Relaxed surfaces of Ca3AsP (P21/c)

Miller indices refer to the conventional cell with roughly a = 8.4 Å, b = 7.9 Å, c = 8.2 Å, beta = 98.5°. A slab's termination, or an adsorbate's site, needn't be the most stable one. Unless it was free, the lattice is the bulk crystal's, which may come from another functional.

A (10-2) slab (8 As, 24 Ca and 8 P atoms), relaxed in RPBE:
40
Lattice="8.0409 0 0 0 17.7908 0 0 0 21.9368" pbc="T T F"
Ca 7.947 1.195 7.751
Ca 4.115 10.091 7.751
Ca 5.37 5.891 7.883
Ca 6.691 14.786 7.883
Ca 0.89 6.679 8.512
Ca 3.13 15.575 8.512
As 7.349 3.929 8.557
P 6.241 8.415 8.597
As 4.713 12.825 8.557
P 5.82 17.311 8.597
Ca 4.691 2.211 9.124
Ca 7.371 11.106 9.124
P 2.16 0.463 9.186
P 1.861 9.358 9.186
As 3.292 5.139 9.65
As 0.728 14.035 9.65
Ca 1.588 2.95 10.534
Ca 2.432 11.846 10.534
Ca 3.976 7.852 10.565
Ca 0.045 16.747 10.565
Ca 6.453 4.579 11.402
Ca 7.996 8.573 11.372
Ca 5.608 13.475 11.402
Ca 4.065 17.468 11.372
As 4.748 2.39 12.286
As 7.313 11.285 12.286
Ca 3.35 5.319 12.813
P 5.881 7.066 12.751
Ca 0.67 14.214 12.813
P 6.18 15.962 12.751
P 2.22 8.009 13.34
P 1.8 16.905 13.34
Ca 7.151 0.85 13.425
As 0.692 3.6 13.38
Ca 4.911 9.745 13.425
As 3.328 12.495 13.38
Ca 2.671 1.639 14.054
Ca 1.35 10.534 14.054
Ca 0.094 6.334 14.186
Ca 3.926 15.229 14.186

A (10-2) slab with H added as an adsorbate (8 As, 24 Ca, 1 H and 8 P atoms), relaxed in RPBE with the first 20 atoms held:
41
Lattice="8.0409 0 0 0 17.7908 0 0 0 21.9368" pbc="T T F"
Ca 7.947 1.195 6.501
Ca 4.115 10.091 6.501
Ca 5.37 5.891 6.633
Ca 6.691 14.786 6.633
As 7.349 3.929 7.307
Ca 0.89 6.679 7.262
P 6.241 8.415 7.347
As 4.713 12.825 7.307
Ca 3.13 15.575 7.262
P 5.82 17.311 7.347
P 2.16 0.463 7.936
Ca 4.691 2.211 7.874
P 1.861 9.358 7.936
Ca 7.371 11.106 7.874
As 3.292 5.139 8.4
As 0.728 14.035 8.4
Ca 1.588 2.95 9.284
Ca 3.976 7.852 9.315
Ca 2.432 11.846 9.284
Ca 0.045 16.747 9.315
Ca 4.217 17.45 10.05
Ca 6.424 4.613 10.127
Ca 7.998 8.575 10.125
Ca 5.601 13.483 10.13
As 4.672 2.398 11.011
As 7.309 11.302 11.056
P 5.866 7.073 11.503
Ca 0.686 14.085 11.483
P 6.257 15.992 11.52
Ca 3.319 5.374 11.569
As 0.662 3.61 12.132
P 2.198 8.03 12.114
As 3.324 12.539 12.136
P 1.851 16.933 12.071
Ca 7.015 1.036 12.192
Ca 4.908 9.743 12.195
Ca 1.343 10.548 12.85
Ca 2.691 1.756 12.9
Ca 0.061 6.362 12.975
Ca 4.082 15.202 12.996
H 1.364 16.385 13.323

A (10-2) slab with H added as an adsorbate (8 As, 24 Ca, 1 H and 8 P atoms), relaxed in RPBE with the first 20 atoms held:
41
Lattice="8.0409 0 0 0 17.7908 0 0 0 21.9368" pbc="T T F"
Ca 7.947 1.195 6.501
Ca 4.115 10.091 6.501
Ca 5.37 5.891 6.633
Ca 6.691 14.786 6.633
As 7.349 3.929 7.307
Ca 0.89 6.679 7.262
P 6.241 8.415 7.347
As 4.713 12.825 7.307
Ca 3.13 15.575 7.262
P 5.82 17.311 7.347
P 2.16 0.463 7.936
Ca 4.691 2.211 7.874
P 1.861 9.358 7.936
Ca 7.371 11.106 7.874
As 3.292 5.139 8.4
As 0.728 14.035 8.4
Ca 1.588 2.95 9.284
Ca 3.976 7.852 9.315
Ca 2.432 11.846 9.284
Ca 0.045 16.747 9.315
Ca 6.409 4.616 10.128
Ca 7.994 8.572 10.129
Ca 3.883 17.54 10.147
Ca 5.535 13.375 10.162
As 4.642 2.422 11.052
As 7.295 11.292 11.073
P 5.859 7.074 11.504
Ca 0.707 14.1 11.455
P 6.093 15.983 11.454
Ca 3.311 5.354 11.585
Ca 7.073 1.11 12.121
As 0.655 3.641 12.121
P 2.194 8.033 12.125
As 3.303 12.526 12.137
P 1.675 16.916 12.069
Ca 4.885 9.707 12.218
Ca 2.594 1.654 12.888
Ca 1.322 10.54 12.867
H 6.397 15.927 12.875
Ca 0.05 6.371 12.982
Ca 3.741 15.26 12.979

A (10-2) slab with H added as an adsorbate (8 As, 24 Ca, 1 H and 8 P atoms), relaxed in RPBE with the first 20 atoms held:
41
Lattice="8.0409 0 0 0 17.7908 0 0 0 21.9368" pbc="T T F"
Ca 7.947 1.195 6.501
Ca 4.115 10.091 6.501
Ca 5.37 5.891 6.633
Ca 6.691 14.786 6.633
As 7.349 3.929 7.307
Ca 0.89 6.679 7.262
P 6.241 8.415 7.347
As 4.713 12.825 7.307
Ca 3.13 15.575 7.262
P 5.82 17.311 7.347
P 2.16 0.463 7.936
Ca 4.691 2.211 7.874
P 1.861 9.358 7.936
Ca 7.371 11.106 7.874
As 3.292 5.139 8.4
As 0.728 14.035 8.4
Ca 1.588 2.95 9.284
Ca 3.976 7.852 9.315
Ca 2.432 11.846 9.284
Ca 0.045 16.747 9.315
Ca 4.206 17.447 10.001
Ca 6.389 4.607 10.119
Ca 7.996 8.569 10.124
Ca 5.635 13.494 10.127
As 4.598 2.395 11.023
As 7.329 11.305 11.059
P 5.851 7.071 11.495
Ca 0.727 14.066 11.534
Ca 3.303 5.368 11.584
P 6.275 16.019 11.572
As 0.602 3.613 12.113
P 2.184 8.007 12.118
As 3.353 12.488 12.12
Ca 6.935 1.077 12.223
Ca 4.925 9.739 12.199
H 3.178 17.236 12.212
P 1.758 16.828 12.332
Ca 2.567 1.726 12.884
Ca 1.348 10.522 12.859
Ca 0.033 6.359 12.98
Ca 4.076 15.105 13.054

A (10-2) slab with H added as an adsorbate (8 As, 24 Ca, 1 H and 8 P atoms), relaxed in RPBE with the first 20 atoms held:
41
Lattice="8.0409 0 0 0 17.7908 0 0 0 21.9368" pbc="T T F"
Ca 7.947 1.195 6.501
Ca 4.115 10.091 6.501
Ca 5.37 5.891 6.633
Ca 6.691 14.786 6.633
As 7.349 3.929 7.307
Ca 0.89 6.679 7.262
P 6.241 8.415 7.347
As 4.713 12.825 7.307
Ca 3.13 15.575 7.262
P 5.82 17.311 7.347
P 2.16 0.463 7.936
Ca 4.691 2.211 7.874
P 1.861 9.358 7.936
Ca 7.371 11.106 7.874
As 3.292 5.139 8.4
As 0.728 14.035 8.4
Ca 1.588 2.95 9.284
Ca 3.976 7.852 9.315
Ca 2.432 11.846 9.284
Ca 0.045 16.747 9.315
Ca 5.705 13.529 10.046
Ca 6.47 4.566 10.146
Ca 8.02 8.588 10.142
Ca 4.042 17.486 10.105
As 4.732 2.393 11.047
As 7.359 11.342 11.143
P 5.906 7.042 11.485
P 6.134 15.956 11.511
Ca 3.345 5.298 11.554
Ca 0.551 14.327 11.71
As 0.687 3.61 12.127
P 2.232 8.01 12.125
P 1.763 16.937 12.103
Ca 7.122 0.902 12.183
Ca 4.9 9.544 12.297
As 3.182 12.469 12.27
Ca 2.664 1.667 12.845
Ca 0.088 6.326 12.992
Ca 1.204 10.378 13.047
H 4.525 12.671 13.028
Ca 3.881 15.351 12.972

A (10-2) slab with H added as an adsorbate (8 As, 24 Ca, 1 H and 8 P atoms), relaxed in r2SCAN+rVV10 with the first 20 atoms held:
41
Lattice="7.8786 0 0 0 17.4908 0 0 0 21.777" pbc="T T F"
Ca 7.776 8.614 6.445
Ca 4.042 17.36 6.445
Ca 6.579 4.471 6.582
Ca 5.239 13.216 6.582
Ca 3.081 5.242 7.219
Ca 0.858 13.987 7.219
As 4.622 2.552 7.279
P 5.693 6.949 7.33
As 7.196 11.297 7.279
P 6.125 15.694 7.33
Ca 7.228 0.885 7.838
Ca 4.59 9.63 7.838
P 2.115 7.897 7.885
P 1.824 16.642 7.885
As 0.722 3.749 8.355
As 3.217 12.494 8.355
Ca 2.396 1.585 9.214
Ca 1.543 10.33 9.214
Ca 0.051 6.423 9.254
Ca 3.888 15.169 9.254
Ca 5.522 3.222 10.047
Ca 3.987 7.119 10.028
Ca 7.712 15.844 9.962
Ca 6.333 11.966 10.053
As 7.256 1.046 10.893
As 4.65 9.807 10.931
Ca 0.683 3.948 11.444
P 6.065 5.65 11.394
Ca 3.267 12.552 11.366
P 5.69 14.417 11.406
P 2.138 15.37 11.873
As 3.287 2.242 11.988
P 1.774 6.606 11.963
As 0.679 11.044 12.004
Ca 7.014 8.297 12.077
Ca 4.949 17.197 12.111
Ca 2.634 9.085 12.733
Ca 1.279 0.422 12.825
Ca 3.869 4.933 12.862
Ca 7.829 13.677 12.908
H 2.62 14.69 13.05

A (10-2) slab with H added as an adsorbate (8 As, 24 Ca, 1 H and 8 P atoms), relaxed in r2SCAN+rVV10 with the first 20 atoms held:
41
Lattice="7.8786 0 0 0 17.4908 0 0 0 21.777" pbc="T T F"
Ca 7.776 8.614 6.445
Ca 4.042 17.36 6.445
Ca 6.579 4.471 6.582
Ca 5.239 13.216 6.582
Ca 3.081 5.242 7.219
Ca 0.858 13.987 7.219
As 4.622 2.552 7.279
P 5.693 6.949 7.33
As 7.196 11.297 7.279
P 6.125 15.694 7.33
Ca 7.228 0.885 7.838
Ca 4.59 9.63 7.838
P 2.115 7.897 7.885
P 1.824 16.642 7.885
As 0.722 3.749 8.355
As 3.217 12.494 8.355
Ca 2.396 1.585 9.214
Ca 1.543 10.33 9.214
Ca 0.051 6.423 9.254
Ca 3.888 15.169 9.254
Ca 3.842 7.177 10.031
Ca 6.297 11.973 10.047
Ca 7.834 15.861 10.031
Ca 5.438 3.119 10.066
As 7.168 1.054 10.945
As 4.57 9.806 10.92
P 5.983 5.662 11.331
Ca 0.697 3.82 11.351
P 5.755 14.397 11.395
Ca 3.261 12.674 11.457
P 1.646 6.588 11.912
As 3.259 2.276 11.999
As 0.661 11.013 11.984
P 2.171 15.351 11.968
Ca 6.945 8.499 12.057
Ca 4.798 17.017 12.093
Ca 1.301 0.329 12.745
H 6.257 5.651 12.752
Ca 2.591 9.062 12.781
Ca 3.694 4.971 12.89
Ca 0.072 13.686 12.866

A (10-2) slab with H added as an adsorbate (8 As, 24 Ca, 1 H and 8 P atoms), relaxed in r2SCAN+rVV10 with the first 20 atoms held:
41
Lattice="7.8786 0 0 0 17.4908 0 0 0 21.777" pbc="T T F"
Ca 7.776 8.614 6.445
Ca 4.042 17.36 6.445
Ca 6.579 4.471 6.582
Ca 5.239 13.216 6.582
Ca 3.081 5.242 7.219
Ca 0.858 13.987 7.219
As 4.622 2.552 7.279
P 5.693 6.949 7.33
As 7.196 11.297 7.279
P 6.125 15.694 7.33
Ca 7.228 0.885 7.838
Ca 4.59 9.63 7.838
P 2.115 7.897 7.885
P 1.824 16.642 7.885
As 0.722 3.749 8.355
As 3.217 12.494 8.355
Ca 2.396 1.585 9.214
Ca 1.543 10.33 9.214
Ca 0.051 6.423 9.254
Ca 3.888 15.169 9.254
Ca 7.717 15.849 9.91
Ca 5.55 3.216 10.041
Ca 3.988 7.113 10.025
Ca 6.306 11.971 10.048
As 7.304 1.037 10.911
As 4.635 9.805 10.937
P 6.074 5.645 11.387
Ca 3.242 12.525 11.412
Ca 0.695 3.944 11.454
P 5.683 14.44 11.457
As 3.333 2.249 11.973
P 1.782 6.587 11.963
As 0.652 10.997 11.989
H 0.847 15.681 12.05
Ca 7.001 8.287 12.079
P 2.255 15.268 12.104
Ca 5 17.227 12.143
Ca 2.626 9.06 12.738
Ca 1.387 0.401 12.798
Ca 3.887 4.936 12.866
Ca 7.851 13.584 12.952

A (10-2) slab with H added as an adsorbate (8 As, 24 Ca, 1 H and 8 P atoms), relaxed in r2SCAN+rVV10 with the first 20 atoms held:
41
Lattice="7.8786 0 0 0 17.4908 0 0 0 21.777" pbc="T T F"
Ca 7.776 8.614 6.445
Ca 4.042 17.36 6.445
Ca 6.579 4.471 6.582
Ca 5.239 13.216 6.582
Ca 3.081 5.242 7.219
Ca 0.858 13.987 7.219
As 4.622 2.552 7.279
P 5.693 6.949 7.33
As 7.196 11.297 7.279
P 6.125 15.694 7.33
Ca 7.228 0.885 7.838
Ca 4.59 9.63 7.838
P 2.115 7.897 7.885
P 1.824 16.642 7.885
As 0.722 3.749 8.355
As 3.217 12.494 8.355
Ca 2.396 1.585 9.214
Ca 1.543 10.33 9.214
Ca 0.051 6.423 9.254
Ca 3.888 15.169 9.254
Ca 5.583 3.248 9.966
Ca 3.971 7.129 10.008
Ca 7.859 15.879 10.039
Ca 6.345 11.938 10.058
As 4.639 9.789 10.925
As 7.238 1.104 11.02
P 6.014 5.631 11.404
Ca 3.287 12.642 11.433
P 5.798 14.369 11.365
Ca 0.572 3.991 11.541
P 1.731 6.606 11.951
As 0.674 10.995 11.994
P 2.202 15.332 11.951
As 3.167 2.208 12.077
Ca 6.99 8.336 12.073
Ca 4.835 16.861 12.189
H 4.567 2.481 12.65
Ca 2.627 9.089 12.729
Ca 1.2 0.166 12.932
Ca 3.804 5.027 12.869
Ca 0.096 13.673 12.889

A (10-2) slab (8 As, 24 Ca and 8 P atoms), relaxed in r2SCAN+rVV10 with the first 20 atoms held:
40
Lattice="7.8786 0 0 0 17.4908 0 0 0 21.777" pbc="T T F"
Ca 7.776 8.614 6.445
Ca 4.042 17.36 6.445
Ca 6.579 4.471 6.582
Ca 5.239 13.216 6.582
Ca 3.081 5.242 7.219
Ca 0.858 13.987 7.219
As 4.622 2.552 7.279
P 5.693 6.949 7.33
As 7.196 11.297 7.279
P 6.125 15.694 7.33
Ca 7.228 0.885 7.838
Ca 4.59 9.63 7.838
P 2.115 7.897 7.885
P 1.824 16.642 7.885
As 0.722 3.749 8.355
As 3.217 12.494 8.355
Ca 2.396 1.585 9.214
Ca 1.543 10.33 9.214
Ca 0.051 6.423 9.254
Ca 3.888 15.169 9.254
Ca 3.983 7.115 10.026
Ca 7.828 15.863 10.024
Ca 5.481 3.211 10.064
Ca 6.326 11.957 10.062
As 7.152 1.046 10.924
As 4.651 9.792 10.918
Ca 0.645 3.909 11.437
P 6.051 5.644 11.394
Ca 3.29 12.65 11.44
P 5.763 14.386 11.397
As 3.255 2.244 11.999
P 1.75 6.586 11.954
As 0.677 10.984 11.997
P 2.186 15.335 11.955
Ca 7.012 8.299 12.056
Ca 4.795 17.041 12.06
Ca 1.296 0.323 12.697
Ca 2.634 9.066 12.697
Ca 3.835 4.923 12.834
Ca 0.101 13.667 12.832

A (10-2) slab (8 As, 24 Ca and 8 P atoms), relaxed in HSE06+D4 with the first 20 atoms held:
40
Lattice="7.8786 0 0 0 17.4908 0 0 0 21.777" pbc="T T F"
Ca 7.776 8.614 6.445
Ca 4.042 17.36 6.445
Ca 6.579 4.471 6.582
Ca 5.239 13.216 6.582
Ca 3.081 5.242 7.219
Ca 0.858 13.987 7.219
As 4.622 2.552 7.279
P 5.693 6.949 7.33
As 7.196 11.297 7.279
P 6.125 15.694 7.33
Ca 7.228 0.885 7.838
Ca 4.59 9.63 7.838
P 2.115 7.897 7.885
P 1.824 16.642 7.885
As 0.722 3.749 8.355
As 3.217 12.494 8.355
Ca 2.396 1.585 9.214
Ca 1.543 10.33 9.214
Ca 0.051 6.423 9.254
Ca 3.888 15.169 9.254
Ca 5.49 3.223 10.049
Ca 3.988 7.118 10.01
Ca 6.328 11.968 10.049
Ca 7.83 15.863 10.01
As 7.165 1.057 10.907
As 4.653 9.802 10.907
Ca 0.65 3.908 11.431
P 6.054 5.651 11.379
Ca 3.289 12.653 11.431
P 5.764 14.397 11.379
P 1.75 6.585 11.934
P 2.189 15.33 11.934
As 3.27 2.243 11.987
Ca 7.009 8.308 12.025
As 0.67 10.988 11.987
Ca 4.809 17.054 12.025
Ca 1.312 0.315 12.662
Ca 2.627 9.061 12.662
Ca 3.836 4.932 12.798
Ca 0.103 13.677 12.798

A (10-2) slab with H added as an adsorbate (8 As, 24 Ca, 1 H and 8 P atoms, net moment 1 μB), relaxed in HSE06+D4 with the first 20 atoms held:
41
Lattice="7.8786 0 0 0 17.4908 0 0 0 21.777" pbc="T T F"
Ca 7.776 8.614 6.445
Ca 4.042 17.36 6.445
Ca 6.579 4.471 6.582
Ca 5.239 13.216 6.582
Ca 3.081 5.242 7.219
Ca 0.858 13.987 7.219
As 4.622 2.552 7.279
P 5.693 6.949 7.33
As 7.196 11.297 7.279
P 6.125 15.694 7.33
Ca 7.228 0.885 7.838
Ca 4.59 9.63 7.838
P 2.115 7.897 7.885
P 1.824 16.642 7.885
As 0.722 3.749 8.355
As 3.217 12.494 8.355
Ca 2.396 1.585 9.214
Ca 1.543 10.33 9.214
Ca 0.051 6.423 9.254
Ca 3.888 15.169 9.254
Ca 3.841 7.183 10.014
Ca 7.836 15.855 10.019
Ca 5.427 3.114 10.08
Ca 6.316 11.961 10.054
As 7.17 1.049 10.931
As 4.573 9.811 10.878
P 5.976 5.647 11.271
Ca 0.701 3.846 11.351
Ca 3.272 12.648 11.443
P 5.763 14.394 11.381
P 1.616 6.591 11.848
P 2.188 15.342 11.945
As 3.266 2.296 12.008
As 0.679 10.991 11.99
Ca 6.909 8.473 12.104
Ca 4.805 17.021 12.055
Ca 1.323 0.32 12.699
H 6.23 5.686 12.69
Ca 2.641 9.005 12.79
Ca 0.093 13.673 12.823
Ca 3.701 5.068 12.905

A (10-2) slab with H added as an adsorbate (8 As, 24 Ca, 1 H and 8 P atoms), relaxed in HSE06+D4 with the first 20 atoms held:
41
Lattice="7.8786 0 0 0 17.4908 0 0 0 21.777" pbc="T T F"
Ca 7.776 8.614 6.445
Ca 4.042 17.36 6.445
Ca 6.579 4.471 6.582
Ca 5.239 13.216 6.582
Ca 3.081 5.242 7.219
Ca 0.858 13.987 7.219
As 4.622 2.552 7.279
P 5.693 6.949 7.33
As 7.196 11.297 7.279
P 6.125 15.694 7.33
Ca 7.228 0.885 7.838
Ca 4.59 9.63 7.838
P 2.115 7.897 7.885
P 1.824 16.642 7.885
As 0.722 3.749 8.355
As 3.217 12.494 8.355
Ca 2.396 1.585 9.214
Ca 1.543 10.33 9.214
Ca 0.051 6.423 9.254
Ca 3.888 15.169 9.254
Ca 3.834 7.192 10.024
Ca 6.296 11.992 10.033
Ca 7.833 15.859 10.018
Ca 5.435 3.121 10.061
As 7.165 1.056 10.941
As 4.57 9.823 10.916
P 5.976 5.678 11.32
Ca 0.69 3.826 11.362
P 5.752 14.402 11.38
Ca 3.263 12.681 11.451
P 1.638 6.598 11.909
P 2.176 15.343 11.949
As 3.261 2.273 12.002
Ca 6.956 8.518 12.004
As 0.656 11.028 11.974
Ca 4.799 17.016 12.069
Ca 1.305 0.306 12.724
H 6.298 5.637 12.724
Ca 2.577 9.074 12.753
Ca 0.07 13.704 12.837
Ca 3.685 4.974 12.857

A (011) slab (8 As, 24 Ca and 8 P atoms), relaxed in r2SCAN+rVV10:
40
Lattice="8.3561 0 0 1.1626 11.2345 0 0 0 25.997" pbc="T T F"
Ca 6.038 9.495 7.63
As 3.676 0.731 8.359
P 7.532 3.947 8.584
P 8.548 9.632 8.618
Ca 1.607 2.651 8.716
Ca 6.575 1.191 8.842
Ca 4.869 4.364 9.078
Ca 7.767 6.818 9.069
As 4.721 7.301 9.137
Ca 2.944 9.734 9.151
Ca 3.955 0.816 11.328
As 2.684 3.551 11.25
Ca 2.67 6.513 11.267
Ca 8.093 4.14 11.418
Ca 8.537 9.915 11.477
P 6.658 1.5 11.677
P 8.324 6.943 11.857
Ca 5.615 8.097 11.893
As 3.089 9.947 12.107
Ca 1.004 1.489 12.893
Ca 5.027 3.668 13.104
As 4.104 6.444 13.89
Ca 1.579 8.295 14.104
P 7.226 9.449 14.14
P 7.729 3.657 14.32
Ca 7.013 6.476 14.52
Ca 6.294 1.017 14.579
As 3.347 1.606 14.747
Ca 2.076 4.341 14.669
Ca 4.523 9.878 14.73
Ca 4.25 6.657 16.846
Ca 1.162 0.793 16.919
As 2.472 9.09 16.86
Ca 7.782 9.574 16.928
Ca 7.812 3.966 17.155
Ca 4.424 2.506 17.281
P 6.855 1.21 17.413
P 7.002 6.76 17.379
As 2.355 4.426 17.638
Ca 1.155 6.897 18.367

A (210) slab (12 As, 36 Ca and 12 P atoms), relaxed in r2SCAN+rVV10 with the first 24 atoms held:
60
Lattice="8.0927 0 0 -1.2004 17.7953 0 0 0 25.6207" pbc="T T F"
Ca 2.37 7.406 10.788
Ca 6.168 11.849 10.777
Ca 6.416 6.656 11.182
Ca 2.121 11.099 11.171
Ca 4.569 0.657 11.39
Ca 3.222 4.137 11.581
As 0.026 9.051 11.862
P 5.714 16.839 12.19
Ca 3.969 14.496 12.328
P 1.668 16.402 12.419
As 0.419 4.924 12.475
Ca 7.268 2.189 12.604
Ca 5.316 9.34 13.017
As 4.072 6.604 13.146
P 1.623 12.921 13.201
Ca -0.678 14.827 13.292
P 5.669 12.484 13.43
As 4.466 2.477 13.759
Ca 1.269 7.391 14.04
Ca -0.078 10.871 14.231
Ca 2.37 0.43 14.45
Ca 6.168 4.873 14.438
Ca 2.121 4.122 14.832
Ca 5.216 17.475 14.843
Ca 6.739 13.719 7.692
Ca 1.021 1.1 7.79
Ca 4.677 7.282 7.937
Ca 3.176 11.563 8.087
As -0.199 16.14 8.207
P 7.182 6.401 8.466
Ca 5 3.45 8.598
As 0.45 11.858 8.813
Ca 7.468 9.122 9.015
P 3.216 5.476 9.125
Ca 5.286 16.62 9.321
As 4.303 13.803 9.354
Ca 0.647 4.22 9.467
P 6.989 1.718 9.585
P 2.808 1.988 9.643
As 4.421 9.564 9.849
Ca 1.444 14.537 10.006
Ca -0.064 17.763 10.754
Ca 3.355 11.561 14.867
Ca 1.847 14.787 15.614
As 0.071 1.964 15.771
P 1.683 9.54 15.978
P 5.595 9.81 16.035
Ca 3.844 7.308 16.154
Ca 6.097 12.704 16.3
As -1.012 15.521 16.266
P 1.276 6.052 16.496
Ca 5.117 2.406 16.606
As 2.841 17.465 16.807
Ca -0.509 8.079 17.023
P 5.403 5.127 17.155
As 3.49 13.184 17.414
Ca 0.115 17.761 17.534
Ca -0.186 4.246 17.683
Ca 3.47 10.428 17.831
Ca 4.645 15.605 17.929

A (121) slab (16 As, 48 Ca and 16 P atoms), relaxed in r2SCAN+rVV10:
80
Lattice="12.4396 0 0 -0.3482 13.3356 0 0 0 28.9885" pbc="T T F"
Ca 11.244 12.643 7.677
P -0.02 1.816 8.133
Ca 7.168 0.658 9.001
Ca 2.254 3.266 9.046
Ca 11.263 4.144 9.146
As 0.69 10.763 9.207
Ca 1.433 7.905 9.352
P 9.072 12.38 9.378
As 8.342 3.315 9.694
As 4.273 1.115 9.764
Ca 8.395 6.13 9.82
P 3.388 5.736 9.916
Ca 10.35 9.967 10.017
Ca 3.445 11.513 10.027
As 11.134 7.002 10.108
Ca 1.358 0.342 10.154
Ca 10.496 1.403 10.535
Ca 5.448 3.749 10.459
Ca 4.919 8.028 10.8
P 5.761 10.689 11.261
P 0.443 3.089 11.374
Ca 0.909 5.862 11.884
Ca 0.632 9.993 12.101
Ca 8.211 12.179 12.132
As 7.039 6.468 12.301
Ca 5.237 0.1 12.434
P 2.659 8.171 12.505
Ca 8.169 3.502 12.649
Ca 2.454 2.081 12.926
Ca 9.989 7.181 12.944
As 2.002 12.47 12.858
As 10.213 10.17 13.027
Ca 4.206 5.737 13.106
Ca 7.295 9.29 13.349
P 9.741 1.155 13.352
As 5.32 2.959 13.42
Ca 4.01 10.45 13.688
Ca 11.513 3.484 13.844
Ca 11.544 12.801 13.793
P 12.109 6.265 14.459
P 6.376 12.039 14.529
Ca 7.321 1.485 15.144
Ca 6.941 5.504 15.196
Ca 2.036 7.854 15.3
As 1.074 2.01 15.568
P 9.092 3.814 15.636
Ca 11.19 9.015 15.639
Ca 1.84 12.568 15.883
As 8.272 8.135 15.961
Ca 8.496 11.123 16.044
Ca 3.94 2.888 16.062
As 4.044 5.835 16.13
Ca 10.665 1.466 16.34
P 3.386 10.133 16.484
Ca 1.157 4.869 16.554
As 11.447 11.837 16.687
Ca 10.274 6.126 16.857
Ca 5.414 8.312 16.887
Ca 5.137 12.442 17.104
P 5.951 1.88 17.615
P 0.285 7.616 17.728
Ca 1.126 10.277 18.189
Ca 0.946 1.219 18.53
Ca 8.337 3.566 18.453
Ca 5.035 4.627 18.835
As 7.352 11.303 18.88
Ca 2.601 6.792 18.962
Ca 8.136 8.338 18.971
P 2.658 12.568 19.073
As 2.121 3.853 19.224
Ca 10.09 12.174 19.168
As 10.491 1.654 19.294
P 9.413 5.924 19.611
Ca 4.613 10.4 19.637
Ca 7.57 0.825 19.843
As 5.355 7.542 19.781
Ca 4.14 1.703 19.942
Ca 11.665 4.311 19.988
P 6.414 3.153 20.855
Ca 7.241 5.662 21.312

A (10-2) slab (12 As, 36 Ca and 12 P atoms), relaxed in r2SCAN+rVV10:
60
Lattice="7.8786 0 0 0 17.4908 0 0 0 25.6031" pbc="T T F"
Ca 7.747 8.618 7.695
Ca 4.071 17.363 7.695
Ca 6.609 4.469 7.827
Ca 5.209 13.214 7.827
Ca 3.134 5.249 8.489
Ca 0.805 13.995 8.489
As 4.7 2.528 8.582
P 5.695 6.944 8.612
As 7.118 11.274 8.582
P 6.123 15.69 8.612
Ca 7.298 0.89 9.081
P 2.11 7.903 9.1
Ca 4.52 9.636 9.081
P 1.829 16.648 9.1
As 0.799 3.684 9.511
As 3.141 12.429 9.511
Ca 2.502 1.519 10.485
Ca 0.094 6.385 10.496
Ca 1.438 10.265 10.485
Ca 3.845 15.13 10.496
Ca 5.629 3.261 11.344
Ca 3.963 7.151 11.319
Ca 6.189 12.006 11.344
Ca 7.855 15.897 11.319
As 7.438 1.134 12.342
As 4.38 9.879 12.342
Ca 0.996 3.805 12.45
Ca 2.943 12.55 12.45
P 6.122 5.696 12.615
P 5.696 14.442 12.615
P 1.757 6.527 12.988
P 2.183 15.273 12.988
Ca 6.882 8.419 13.153
Ca 4.936 17.164 13.153
As 3.499 2.344 13.261
As 0.441 11.09 13.261
Ca 1.689 0.217 14.259
Ca 3.916 5.072 14.284
Ca 2.25 8.963 14.259
Ca 0.023 13.818 14.284
Ca 6.441 1.959 15.119
Ca 7.784 5.839 15.108
Ca 5.377 10.704 15.119
Ca 4.034 14.584 15.108
As 7.08 8.54 16.092
As 4.738 17.285 16.092
Ca 3.359 2.588 16.522
P 5.768 4.321 16.503
Ca 0.581 11.333 16.522
P 6.05 13.066 16.503
As 0.761 0.95 17.021
P 2.184 5.279 16.991
As 3.179 9.695 17.021
P 1.755 14.025 16.991
Ca 4.745 6.974 17.114
Ca 7.073 15.72 17.114
Ca 1.27 7.755 17.776
Ca 2.669 16.5 17.776
Ca 0.132 3.606 17.908
Ca 3.807 12.351 17.908

A (10-1) slab (8 As, 24 Ca and 8 P atoms), relaxed in r2SCAN+rVV10:
40
Lattice="7.8786 0 0 0 10.7651 0 0 0 26.6995" pbc="T T F"
Ca 0.37 7.106 7.296
Ca 4.325 9.744 7.779
As 1.488 4.619 8.311
Ca 1.993 1.587 8.466
P 5.968 7.811 8.624
P 1.778 9.161 8.609
Ca 3.524 6.607 9.363
As 4.711 1.218 9.545
Ca 6.826 3.423 9.463
Ca 7.157 10.122 9.811
Ca 3.137 3.639 10.692
Ca 7.878 6.824 10.657
As 0.768 1.749 11.096
Ca 2.416 10.061 11.273
P 5.739 5.014 11.444
P 2.384 6.106 12.037
Ca 5.692 0.939 12.47
Ca 4.97 7.572 12.697
As 7.512 9.177 12.691
Ca 0.203 4.063 12.837
Ca 4.142 4.514 13.862
Ca 1.031 1.005 14.002
As 3.573 10.165 14.008
Ca 1.753 7.638 14.23
P 6.323 2.47 14.662
P 1.8 3.563 15.256
Ca 6.356 9.281 15.426
As 4.707 6.828 15.603
Ca 3.938 1.752 16.043
Ca 7.077 4.937 16.008
Ca 3.217 9.22 16.888
Ca 2.887 5.154 17.237
As 0.772 7.358 17.154
Ca 7.464 1.97 17.336
P 2.028 0.766 18.075
P 5.717 10.181 18.091
Ca 5.932 6.99 18.234
As 5.427 3.958 18.388
Ca 0.386 9.598 18.92
Ca 4.309 1.471 19.404

A (011) slab (8 As, 24 Ca and 8 P atoms), relaxed in r2SCAN+rVV10:
40
Lattice="8.3561 0 0 1.1626 11.2345 0 0 0 24.1484" pbc="T T F"
Ca 2.475 0.825 7.618
As 3.665 9.196 7.731
Ca 9.208 9.847 7.697
Ca 8.645 4.451 7.771
Ca 5.115 6.615 7.768
P 8.176 1.49 7.943
P 7.815 7.189 7.926
As 3.207 4.349 8.292
Ca 5.638 2.641 8.353
Ca 2.138 7.155 9.137
Ca 6.137 9.407 9.329
As 4.035 0.91 10.188
Ca 1.659 2.795 10.361
P 7.342 3.959 10.423
P 8.797 9.45 10.562
Ca 6.974 1.01 10.779
Ca 7.493 6.781 10.878
Ca 3.172 9.926 10.922
Ca 4.63 4.329 11.035
As 4.591 7.289 11.044
As 2.603 3.577 13.105
Ca 2.564 6.537 13.113
Ca 4.021 0.941 13.226
Ca 8.056 4.085 13.27
Ca 8.576 9.856 13.369
P 6.752 1.417 13.586
P 8.208 6.907 13.725
Ca 5.534 8.072 13.788
As 3.158 9.956 13.96
Ca 1.056 1.459 14.819
Ca 5.055 3.712 15.011
Ca 1.555 8.226 15.796
As 3.986 6.517 15.856
P 7.734 3.678 16.222
P 7.373 9.376 16.205
As 3.529 1.671 16.417
Ca 2.079 4.252 16.38
Ca 6.905 6.415 16.378
Ca 6.341 1.019 16.451
Ca 4.718 10.042 16.53
